Relaxed structures: C2221 Y3TaO7(110) on Fm-3m PbSe(111)

2 cells of Y3TaO7(110) on 6 of PbSe(111), with [001] along [11-2]; the film is strained by +1.5% and +1.4% in the plane and −1.0% along its normal. The learned potential PET-MAD placed the film on the substrate, for up to three pairs of terminations. DFT then relaxed up to 6 Å on each side of the interface, with the rest of the substrate held and the rest of the film rigid, and the same atoms of each slab alone.

The interface (84 O, 42 Pb, 42 Se, 12 Ta and 36 Y atoms), relaxed in r2SCAN+rVV10:
216
Lattice="-6.5178 -3.763 0 6.5178 -11.2891 0 0 0 57.6" pbc="T T F"
Pb 2.068 -8.842 6.985
Pb -0.104 -5.079 6.985
Pb -2.277 -1.316 6.985
Se 4.255 -10.086 8.361
Se 2.083 -6.323 8.361
Se -0.09 -2.56 8.361
Se 2.237 -13.753 8.479
Se 0.064 -9.99 8.479
Se -2.109 -6.227 8.479
Pb 2.114 -11.316 10.159
Pb -0.058 -7.553 10.159
Pb -2.231 -3.79 10.159
Pb 4.334 -7.538 10.297
Pb 2.162 -3.776 10.297
Pb -0.011 -0.013 10.297
Se -0.051 -12.574 11.985
Se -2.224 -8.81 11.985
Se -4.397 -5.048 11.985
Se 4.399 -12.51 12.053
Se 2.226 -8.747 12.053
Se 0.054 -4.984 12.053
Pb 0 -10.035 13.795
Pb 4.345 -10.035 13.795
Pb -2.173 -6.272 13.795
Pb 2.173 -6.272 13.795
Pb -4.345 -2.509 13.795
Pb 0 -2.509 13.795
Se 2.173 -11.289 15.569
Se 0 -7.526 15.569
Se 4.345 -7.526 15.569
Se -2.173 -3.763 15.569
Se 2.173 -3.763 15.569
Se 0 0 15.569
Pb 0 -12.543 17.343
Pb -2.173 -8.78 17.343
Pb 2.173 -8.78 17.343
Pb -4.345 -5.017 17.343
Pb 0 -5.017 17.343
Pb -2.173 -1.254 17.343
Se 0 -10.035 19.117
Se 4.345 -10.035 19.117
Se -2.173 -6.272 19.117
Se 2.173 -6.272 19.117
Se -4.345 -2.509 19.117
Se 0 -2.509 19.117
Pb 2.173 -11.289 20.891
Pb 0 -7.526 20.891
Pb 4.345 -7.526 20.891
Pb -2.173 -3.763 20.891
Pb 2.173 -3.763 20.891
Pb 0 0 20.891
Se 0 -12.543 22.665
Se -2.173 -8.78 22.665
Se 2.173 -8.78 22.665
Se -4.345 -5.017 22.665
Se 0 -5.017 22.665
Se -2.173 -1.254 22.665
Pb 0 -10.035 24.439
Pb 4.345 -10.035 24.439
Pb -2.173 -6.272 24.439
Pb 2.173 -6.272 24.439
Pb -4.345 -2.509 24.439
Pb 0 -2.509 24.439
Se 0.016 -7.56 26.145
Se -2.166 -3.754 26.095
Se 2.088 -11.306 26.181
Se -2.124 -11.371 26.307
Se 6.422 -11.284 26.272
Se -4.266 -7.44 26.269
Pb -0.146 -12.553 27.959
Pb -2.087 -8.736 27.952
Pb -4.259 -5.115 28.049
Pb 0.044 -4.963 27.971
Pb -2.032 -1.201 28.008
Pb 2.258 -8.83 28.124
Se 0.058 -2.449 29.499
Se -2.147 -6.356 29.652
Se 2.217 -6.21 29.709
Se 4.318 -10.063 29.827
Se -0.036 -10.082 30.016
Pb 2.182 -11.714 30.869
Pb 0.276 -7.471 31.076
Pb -1.63 -3.977 31.332
Se -4.362 -3.552 31.864
O 1.936 -7.476 33.026
O -1.25 -1.951 33.009
O 2.128 -11.234 33.129
O 5.226 -9.392 33.274
O 1.973 -3.724 33.282
O -1.129 -5.537 33.368
Y 6.312 -11.318 33.593
Y 2.992 -5.61 33.633
Y 3.101 -9.204 33.889
Y 3.27 -13.064 34.025
Y -3.338 -5.751 34.119
Y -0.097 -3.574 34.114
Y -0.053 -11.511 34.158
Y -0.033 -7.27 34.224
O -2.275 -11.031 34.714
O 0.626 -9.304 34.702
O -5.547 -5.397 34.805
O -2.536 -3.627 34.813
O 0.941 -13.48 34.941
O -2.285 -7.832 34.913
O 4.631 -11.479 35.049
O 1.387 -5.742 35.081
O 3.036 -9.726 36.404
O 0.179 -11.406 36.467
O -3.07 -5.76 36.472
O -0.208 -4.08 36.504
O 2.85 -12.666 36.577
O -0.385 -7.016 36.566
Ta 0.981 -13.208 36.929
Ta 4.212 -11.272 36.904
Y 0.807 -9.265 36.898
Y 4.305 -7.673 36.913
Ta -2.278 -7.543 36.921
Y -2.462 -3.566 36.943
Ta 0.966 -5.612 36.966
Y 1.062 -2.006 36.953
O 5.567 -9.861 37.296
O 2.33 -4.223 37.319
O -1.538 -9.299 37.353
O 2.1 -7.217 37.397
O -4.791 -3.656 37.398
O -1.159 -1.567 37.406
O 1.048 -12.752 38.816
O -2.211 -7.107 38.816
O 3.968 -11.225 38.897
O 0.709 -5.581 38.897
O 4.284 -7.629 39.107
O 1.025 -1.985 39.107
O 0.994 -9.426 39.169
O -2.265 -3.781 39.169
Y 5.396 -9.444 39.721
Y 2.137 -3.8 39.721
Y 1.983 -7.415 39.775
Y -1.276 -1.77 39.775
Y 2.055 -11.201 40.131
Y -1.152 -9.51 40.074
Y -1.204 -5.557 40.131
Y -4.41 -3.865 40.074
O 3.062 -13.074 40.749
O 6.386 -11.256 40.687
O -0.197 -7.429 40.749
O 3.127 -5.611 40.687
O -0.188 -11.534 40.956
O 3.568 -9.564 41.047
O -3.447 -5.889 40.956
O 0.309 -3.92 41.047
O 1.799 -10.845 42.544
O -0.928 -9.52 42.457
O -1.46 -5.201 42.544
O -4.187 -3.875 42.457
O 1.947 -7.916 42.564
O -1.312 -2.271 42.564
Y 3.004 -13.026 42.931
Ta -0.105 -11.312 42.938
Ta 3.145 -9.409 42.919
Y -0.255 -7.381 42.931
Y 3.219 -5.855 42.932
Ta -3.364 -5.667 42.938
Ta -0.114 -3.765 42.919
Y -0.04 -0.21 42.932
O 0.607 -13.089 43.289
O 4.499 -7.998 43.318
O -2.652 -7.444 43.289
O 1.24 -2.354 43.318
O 4.294 -11.018 43.412
O 1.035 -5.373 43.412
O -0.019 -10.905 44.822
O -3.278 -5.26 44.822
O 2.901 -9.378 44.904
O -0.358 -3.733 44.904
O 3.217 -5.782 45.114
O -0.041 -0.137 45.114
O 3.165 -13.221 45.166
O -0.094 -7.577 45.166
Y 4.18 -11.218 45.721
Y 0.921 -5.574 45.721
Y -2.152 -11.318 45.771
Y -5.411 -5.673 45.771
Y 1.071 -13.387 46.154
Y 0.944 -9.379 46.163
Y -2.188 -7.743 46.154
Y -2.315 -3.735 46.163
O 5.246 -9.456 46.808
O 1.987 -3.812 46.808
O 2.112 -11.198 46.866
O -1.23 -9.663 46.931
O -1.147 -5.553 46.866
O -4.489 -4.018 46.931
O 2.318 -7.495 46.955
O -0.941 -1.85 46.955
O 1.165 -13.3 48.398
O -2.094 -7.655 48.398
O 0.808 -9.067 48.482
O -2.451 -3.422 48.482
Ta 2.143 -7.573 48.795
Ta -1.116 -1.929 48.795
Y 1.899 -11.227 48.974
Y 5.435 -9.654 48.976
Y -1.36 -5.582 48.974
Y 2.176 -4.009 48.976
O 4.09 -11.839 49.126
Ta -1.147 -9.432 49.117
O 0.832 -6.194 49.126
Ta -4.406 -3.788 49.117
O 3.427 -6.181 49.286
O 0.168 -0.536 49.286
O -0.476 -11.27 49.376
O 3.257 -9.043 49.389
O -3.735 -5.625 49.376
O -0.002 -3.398 49.389
O -0.829 -8.553 50.609
O -4.088 -2.909 50.609

The strained slab of C2221 Y3TaO7(110) alone (84 O, 12 Ta and 36 Y atoms), relaxed in r2SCAN+rVV10:
132
Lattice="-6.5178 -3.763 0 6.5178 -11.2891 0 0 0 30.72" pbc="T T F"
O 1.987 -7.495 6.571
O -1.271 -1.851 6.571
O 5.251 -9.418 6.738
O 1.992 -3.774 6.738
O 2.106 -11.26 6.957
O -1.153 -5.615 6.957
Y 6.258 -11.317 7.263
Y 2.999 -5.673 7.263
Y 3.068 -9.247 7.412
Y -0.191 -3.603 7.412
Y 3.312 -12.922 7.65
Y 0.053 -7.277 7.65
Y 0.01 -11.529 7.742
Y -3.249 -5.885 7.742
O -2.26 -11.086 8.29
O 0.576 -9.304 8.261
O -5.519 -5.441 8.29
O -2.683 -3.659 8.261
O 0.945 -13.53 8.492
O -2.314 -7.886 8.492
O 4.657 -11.436 8.646
O 1.398 -5.791 8.646
O 0.195 -11.432 10.033
O 3.01 -9.758 10.005
O -3.064 -5.787 10.033
O -0.249 -4.113 10.005
O 2.853 -12.688 10.111
O -0.406 -7.044 10.111
Y 0.779 -9.251 10.444
Y -2.48 -3.606 10.444
Ta 0.975 -13.232 10.488
Ta 4.177 -11.272 10.51
Y 4.284 -7.698 10.466
Ta -2.284 -7.587 10.488
Ta 0.918 -5.628 10.51
Y 1.025 -2.054 10.466
O 5.56 -9.882 10.862
O -1.548 -9.332 10.933
O 2.301 -4.237 10.862
O -4.807 -3.687 10.933
O 2.081 -7.235 10.952
O -1.178 -1.59 10.952
O 1.033 -12.774 12.366
O 3.953 -11.248 12.448
O -2.226 -7.13 12.366
O 0.694 -5.603 12.448
O 0.979 -9.448 12.72
O 4.269 -7.651 12.657
O -2.28 -3.804 12.72
O 1.01 -2.007 12.657
Y 5.381 -9.466 13.271
Y 1.968 -7.437 13.326
Y 2.122 -3.822 13.271
Y -1.291 -1.792 13.326
Y -1.167 -9.532 13.625
Y -4.426 -3.887 13.625
Y 2.04 -11.224 13.682
Y -1.219 -5.579 13.682
O 6.371 -11.278 14.238
O 3.112 -5.633 14.238
O 3.047 -13.096 14.3
O -0.212 -7.451 14.3
O -0.203 -11.556 14.506
O -3.462 -5.911 14.506
O 3.552 -9.586 14.598
O 0.294 -3.942 14.598
O -0.943 -9.542 16.008
O -4.202 -3.898 16.008
O 1.784 -10.867 16.095
O 1.932 -7.938 16.115
O -1.475 -5.223 16.095
O -1.327 -2.293 16.115
Y 2.989 -13.048 16.482
Ta -0.12 -11.334 16.489
Ta 3.13 -9.431 16.47
Y -0.27 -7.403 16.482
Y 3.204 -5.877 16.483
Ta -3.379 -5.689 16.489
Ta -0.129 -3.787 16.47
Y -0.055 -0.232 16.483
O 0.592 -13.111 16.839
O -2.667 -7.466 16.839
O 4.484 -8.02 16.869
O 1.225 -2.376 16.869
O 4.279 -11.04 16.962
O 1.02 -5.396 16.962
O -0.034 -10.927 18.373
O -3.293 -5.282 18.373
O 2.886 -9.4 18.455
O -0.373 -3.755 18.455
O -0.109 -7.599 18.717
O 3.202 -5.804 18.665
O -3.368 -1.954 18.717
O -0.057 -0.159 18.665
Y 4.165 -11.241 19.272
Y 4.351 -7.577 19.322
Y 0.906 -5.596 19.272
Y 1.092 -1.932 19.322
Y 1.056 -13.41 19.704
Y 0.929 -9.401 19.714
Y -2.203 -7.765 19.704
Y -2.33 -3.757 19.714
O 2.097 -11.22 20.417
O 5.231 -9.479 20.359
O -1.162 -5.576 20.417
O 1.972 -3.834 20.359
O -1.245 -9.685 20.482
O 2.303 -7.517 20.505
O -4.504 -4.04 20.482
O -0.956 -1.872 20.505
O 1.149 -13.322 21.949
O -2.109 -7.677 21.949
O 0.793 -9.089 22.032
O -2.466 -3.445 22.032
Ta 2.128 -7.596 22.346
Ta -1.131 -1.951 22.346
Y 1.884 -11.249 22.525
Y 5.42 -9.676 22.527
Y -1.375 -5.605 22.525
Y 2.161 -4.031 22.527
O 4.075 -11.861 22.677
Ta -1.162 -9.454 22.668
O 0.816 -6.216 22.677
Ta -4.421 -3.81 22.668
O 3.411 -6.203 22.837
O 0.153 -0.559 22.837
O -0.491 -11.292 22.927
O 3.242 -9.065 22.94
O -3.75 -5.647 22.927
O -0.017 -3.42 22.94
O -0.844 -8.575 24.16
O -4.103 -2.931 24.16

The interface (84 O, 42 Pb, 42 Se, 12 Ta and 36 Y atoms), relaxed in r2SCAN+rVV10:
216
Lattice="-6.5178 -3.763 0 6.5178 -11.2891 0 0 0 57.6" pbc="T T F"
Pb 2.068 -8.842 7.188
Pb -0.104 -5.079 7.188
Pb -2.277 -1.316 7.188
Se 4.255 -10.086 8.564
Se 2.083 -6.323 8.564
Se -0.09 -2.56 8.564
Se 2.237 -13.753 8.682
Se 0.064 -9.99 8.682
Se -2.109 -6.227 8.682
Pb 2.114 -11.316 10.362
Pb -0.058 -7.553 10.362
Pb -2.231 -3.79 10.362
Pb 4.334 -7.538 10.5
Pb 2.162 -3.776 10.5
Pb -0.011 -0.013 10.5
Se -0.051 -12.574 12.188
Se -2.224 -8.81 12.188
Se -4.397 -5.048 12.188
Se 4.399 -12.51 12.256
Se 2.226 -8.747 12.256
Se 0.054 -4.984 12.256
Pb 0 -10.035 13.998
Pb 4.345 -10.035 13.998
Pb -2.173 -6.272 13.998
Pb 2.173 -6.272 13.998
Pb -4.345 -2.509 13.998
Pb 0 -2.509 13.998
Se 2.173 -11.289 15.772
Se 0 -7.526 15.772
Se 4.345 -7.526 15.772
Se -2.173 -3.763 15.772
Se 2.173 -3.763 15.772
Se 0 0 15.772
Pb 0 -12.543 17.546
Pb -2.173 -8.78 17.546
Pb 2.173 -8.78 17.546
Pb -4.345 -5.017 17.546
Pb 0 -5.017 17.546
Pb -2.173 -1.254 17.546
Se 0 -10.035 19.32
Se 4.345 -10.035 19.32
Se -2.173 -6.272 19.32
Se 2.173 -6.272 19.32
Se -4.345 -2.509 19.32
Se 0 -2.509 19.32
Pb 2.173 -11.289 21.094
Pb 0 -7.526 21.094
Pb 4.345 -7.526 21.094
Pb -2.173 -3.763 21.094
Pb 2.173 -3.763 21.094
Pb 0 0 21.094
Se 0 -12.543 22.868
Se -2.173 -8.78 22.868
Se 2.173 -8.78 22.868
Se -4.345 -5.017 22.868
Se 0 -5.017 22.868
Se -2.173 -1.254 22.868
Pb 0 -10.035 24.642
Pb 4.345 -10.035 24.642
Pb -2.173 -6.272 24.642
Pb 2.173 -6.272 24.642
Pb -4.345 -2.509 24.642
Pb 0 -2.509 24.642
Se 2.144 -11.28 26.366
Se -0.032 -7.549 26.414
Se 4.315 -7.489 26.4
Se -6.493 -3.766 26.434
Se -2.241 -3.81 26.423
Se -4.337 -7.528 26.463
Pb 0.079 -12.563 28.069
Pb -2.166 -8.729 28.066
Pb 2.3 -8.717 28.225
Pb -4.336 -4.974 28.159
Pb 0.031 -4.987 28.337
Pb -2.139 -1.247 28.314
Se 2.062 -13.713 29.854
Se 4.407 -10.007 29.949
Se 2.196 -6.272 29.933
Se -2.13 -6.373 30.076
Se -0.209 -2.596 30.099
Se 0.059 -10.047 30.16
Pb -2.307 -3.863 31.344
Pb 2.354 -11.06 31.351
Pb 0.323 -7.568 31.381
O 2.268 -8.922 32.604
O -0.723 -4.165 33.203
O -1.752 -8.866 34.027
O -5.174 -5.966 34.049
O -5.014 -3.119 34.041
O -1.238 -1.026 33.969
O -1.903 -11.676 34.125
O 2.02 -6.507 34.128
Y -0.686 -13.805 34.293
O 0.678 -11.709 34.262
Ta 2.675 -8.33 34.267
Y 2.864 -12.349 34.385
Y -3.813 -8.119 34.441
Y -0.358 -6.241 34.38
Ta -0.505 -2.768 34.436
O -2.611 -6.053 34.481
Ta -0.596 -10.262 34.579
Ta -3.9 -4.584 34.593
O 3.551 -10.195 34.825
O 0.783 -8.856 34.876
O -2.527 -3.145 34.907
O 0.569 -4.426 35.248
O -0.77 -10.34 36.431
O 2.781 -8.16 36.408
O -4.115 -4.62 36.427
O -0.511 -2.451 36.406
O -0.503 -14.009 36.502
O 2.705 -12.254 36.516
O -0.537 -6.585 36.523
O -3.627 -8.37 36.646
Y 3.701 -10.09 37.147
Y 0.58 -8.43 37.157
Y -2.686 -2.795 37.224
Y 0.564 -4.479 37.402
Y 0.586 -12.215 37.615
Y -2.588 -6.6 37.613
Y 3.719 -6.5 37.602
Y 0.42 -0.793 37.624
O 1.62 -10.231 38.179
O -1.614 -4.566 38.205
O -1.686 -12.06 38.254
O -4.967 -6.362 38.261
O -1.369 -8.424 38.451
O 1.565 -6.929 38.542
O -4.628 -2.78 38.451
O -1.694 -1.285 38.542
O 0.516 -12.422 39.952
O -2.959 -9.801 40.04
O -2.743 -6.777 39.952
O -6.218 -4.157 40.04
O 4.207 -10.347 40.059
O 0.948 -4.702 40.059
Ta 1.656 -14.03 40.433
Ta 4.901 -12.13 40.414
Y -1.673 -11.935 40.426
Y 1.786 -10.418 40.428
Ta -1.603 -8.385 40.433
Ta 1.643 -6.486 40.414
Y -4.932 -6.29 40.426
Y -1.473 -4.773 40.428
O 3.002 -12.598 40.813
O -0.42 -9.891 40.784
O -0.257 -6.953 40.813
O -3.679 -4.246 40.784
O 2.461 -8.285 40.907
O -0.798 -2.64 40.907
O 1.26 -13.901 42.318
O -1.999 -8.257 42.318
O 4.996 -11.904 42.399
O 1.737 -6.259 42.399
O 1.724 -10.379 42.609
O -1.535 -4.735 42.609
O -1.593 -12.191 42.672
O -4.852 -6.547 42.672
Y 2.739 -12.25 43.223
Y -0.519 -6.606 43.223
Y 2.689 -8.279 43.278
Y -0.57 -2.635 43.278
Y -0.586 -13.999 43.634
Y -0.448 -10.375 43.577
Y -3.845 -8.354 43.634
Y -3.707 -4.731 43.577
O 0.555 -8.368 44.189
O -2.704 -2.724 44.189
O -2.727 -10.162 44.251
O -5.986 -4.517 44.251
O 0.823 -12.222 44.458
O 3.758 -10.726 44.549
O -2.436 -6.577 44.458
O 0.499 -5.082 44.549
O -0.55 -10.589 45.947
O -3.809 -4.944 45.947
O -0.77 -13.591 46.034
O 3.074 -8.5 45.952
O -4.029 -7.946 46.034
O -0.184 -2.855 45.952
Ta 0.612 -12.201 46.401
Ta 3.811 -10.243 46.419
Y -2.752 -10.138 46.445
Ta -2.647 -6.557 46.401
Ta 0.552 -4.598 46.419
Y -6.011 -4.493 46.445
Y 0.742 -8.571 46.471
Y -2.517 -2.927 46.471
O 1.931 -10.777 46.794
O -1.328 -5.132 46.794
O 1.774 -13.714 46.896
O 4.598 -12.036 46.879
O -1.485 -8.07 46.896
O 1.339 -6.391 46.879
O 0.138 -12.035 48.265
O -3.121 -6.391 48.265
O 3.843 -9.941 48.416
O 0.584 -4.296 48.416
O 3.787 -6.736 48.625
O 0.528 -1.091 48.625
O 0.941 -8.52 48.651
O -2.318 -2.875 48.651
Y 4.777 -11.938 49.176
Y 1.519 -6.293 49.176
Y 1.474 -10.542 49.272
Y -1.785 -4.898 49.272
Y -1.543 -8.578 49.51
Y -4.802 -2.933 49.51
Y -1.467 -12.157 49.648
Y -4.726 -6.513 49.648
O 2.68 -12.208 49.976
O -0.579 -6.563 49.976
O -0.47 -14.05 50.188
O -3.728 -8.406 50.188
O -0.461 -10.332 50.352
O -3.719 -4.688 50.352

The strained slab of C2221 Y3TaO7(110) alone (84 O, 12 Ta and 36 Y atoms), relaxed in r2SCAN+rVV10:
132
Lattice="-6.5178 -3.763 0 6.5178 -11.2891 0 0 0 30.72" pbc="T T F"
O 2.33 -9.227 6.558
O -0.929 -3.582 6.558
O -1.763 -8.755 7.803
O 1.972 -6.521 7.814
O -5.022 -3.111 7.803
O -1.287 -0.876 7.814
O -1.932 -11.609 7.894
O -5.191 -5.965 7.894
O 0.665 -11.617 8.08
Ta 2.646 -8.365 8.062
O -2.594 -5.972 8.08
Ta -0.613 -2.72 8.062
Y -0.685 -13.78 8.2
Y 2.86 -12.218 8.205
Y -3.944 -8.135 8.2
Y -0.399 -6.574 8.205
Ta -0.645 -10.221 8.383
Ta -3.904 -4.577 8.383
O 0.693 -8.734 8.696
O -2.566 -3.089 8.696
O 3.584 -10.14 8.776
O 0.325 -4.496 8.776
O -0.834 -10.298 10.222
O 2.726 -8.134 10.24
O -4.093 -4.654 10.222
O -0.533 -2.489 10.24
O 2.653 -12.246 10.313
O -0.606 -6.601 10.313
O -0.498 -13.987 10.369
O -3.757 -8.342 10.369
Y 3.683 -10.047 11.03
Y 0.549 -8.423 11.01
Y 0.424 -4.402 11.03
Y -2.71 -2.778 11.01
Y 3.644 -6.476 11.411
Y 0.385 -0.832 11.411
Y 0.575 -12.224 11.451
Y -2.684 -6.579 11.451
O 1.583 -10.222 12
O -1.675 -4.577 12
O -1.729 -12.017 12.066
O -4.988 -6.373 12.066
O -1.413 -8.414 12.263
O -4.672 -2.769 12.263
O 1.522 -6.919 12.354
O -1.737 -1.274 12.354
O 0.472 -12.411 13.765
O -2.787 -6.767 13.765
O 4.163 -10.336 13.872
O -3.002 -9.791 13.852
O 0.904 -4.692 13.872
O -6.261 -4.146 13.852
Ta 1.613 -14.02 14.245
Ta 4.858 -12.12 14.227
Y -1.716 -11.925 14.239
Y 1.742 -10.407 14.24
Ta -1.646 -8.375 14.245
Ta 1.599 -6.476 14.227
Y -4.975 -6.28 14.239
Y -1.517 -4.763 14.24
O 2.958 -12.587 14.625
O -0.464 -9.88 14.596
O -0.301 -6.943 14.625
O -3.722 -4.236 14.596
O 2.418 -8.275 14.719
O -0.841 -2.63 14.719
O 1.216 -13.891 16.13
O -2.042 -8.246 16.13
O 4.952 -11.893 16.211
O 1.693 -6.249 16.211
O 1.68 -10.369 16.421
O -1.579 -4.724 16.421
O -1.637 -12.181 16.484
O -4.896 -6.537 16.484
Y 2.696 -12.24 17.035
Y -0.563 -6.595 17.035
Y 2.645 -8.269 17.09
Y -0.614 -2.624 17.09
Y -0.492 -10.365 17.389
Y 5.888 -10.225 17.446
Y -3.751 -4.72 17.389
Y 2.629 -4.58 17.446
O 0.511 -8.358 18.001
O -2.748 -2.713 18.001
O -2.771 -10.151 18.063
O -6.029 -4.507 18.063
O 0.779 -12.211 18.27
O -2.479 -6.567 18.27
O 3.714 -10.716 18.361
O 0.455 -5.072 18.361
O -0.814 -13.58 19.846
O -0.594 -10.578 19.76
O 3.031 -8.489 19.765
O -4.073 -7.936 19.846
O -3.852 -4.934 19.76
O -0.228 -2.845 19.765
Ta 0.568 -12.191 20.213
Ta 3.768 -10.233 20.231
Ta -2.691 -6.546 20.213
Ta 0.509 -4.588 20.231
Y -2.796 -10.127 20.257
Y 0.698 -8.561 20.283
Y -6.055 -4.483 20.257
Y -2.561 -2.916 20.283
O 1.887 -10.766 20.607
O -1.372 -5.122 20.607
O 1.73 -13.704 20.708
O 4.554 -12.025 20.691
O -1.529 -8.059 20.708
O 1.295 -6.381 20.691
O 0.094 -12.025 22.077
O -3.165 -6.38 22.077
O 3.799 -9.931 22.228
O 0.54 -4.286 22.228
O 3.743 -6.725 22.438
O 0.484 -1.081 22.438
O 0.898 -8.509 22.463
O -2.361 -2.865 22.463
Y 4.734 -11.927 22.988
Y 1.475 -6.283 22.988
Y 1.431 -10.532 23.084
Y -1.828 -4.887 23.084
Y -1.587 -8.568 23.322
Y -4.846 -2.923 23.322
Y -1.511 -12.147 23.461
Y -4.77 -6.502 23.461
O 2.636 -12.197 23.788
O -0.623 -6.553 23.788
O -0.513 -14.04 24
O -3.772 -8.395 24
O -0.504 -10.322 24.164
O -3.763 -4.677 24.164
